Relaxed crystal structures

Sn2TcO6 (P42/mnm), relaxed in r2SCAN:
{"group": "P4_2/mnm", "cell": {"a": 4.719, "c": 9.549}, "sites": [["Tc", "2a", 0, 0, 0], ["Sn", "4e", 0, 0, 0.3342], ["O", "4f", 0.3022, 0.3022, 0], ["O", "8j", 0.3089, 0.3089, 0.3359]]}

PtAs2O6 (P-31m), relaxed in r2SCAN:
{"group": "P-31m", "cell": {"a": 4.862, "c": 4.727}, "sites": [["Pt", "1a", 0, 0, 0], ["As", "2d", "1/3", "2/3", 0.5], ["O", "6k", 0.3725, 0, 0.2854]]}

PdSb2O6 (P42/mnm), relaxed in r2SCAN:
{"group": "P4_2/mnm", "cell": {"a": 4.764, "c": 9.474}, "sites": [["Pd", "2a", 0, 0, 0], ["Sb", "4e", 0, 0, 0.3321], ["O", "4f", 0.3182, 0.3182, 0], ["O", "8j", 0.2962, 0.2962, 0.3199]]}

PdAs2O6 (P-31m), relaxed in HSE06:
{"group": "P-31m", "cell": {"a": 4.82, "c": 4.712}, "sites": [["Pd", "1a", 0, 0, 0], ["As", "2d", "1/3", "2/3", 0.5], ["O", "6k", 0.3718, 0, 0.2867]]}

PdAs2O6 (P-31m), relaxed in r2SCANh:
{"group": "P-31m", "cell": {"a": 4.818, "c": 4.686}, "sites": [["Pd", "1a", 0, 0, 0], ["As", "2d", "1/3", "2/3", 0.5], ["O", "6k", 0.372, 0, 0.2853]]}

PdTa2O6 (P42/mnm), relaxed in r2SCAN:
{"group": "P4_2/mnm", "cell": {"a": 4.848, "c": 9.251}, "sites": [["Pd", "2a", 0, 0, 0], ["Ta", "4e", 0, 0, 0.3304], ["O", "4f", 0.3194, 0.3194, 0], ["O", "8j", 0.2891, 0.2891, 0.3152]]}
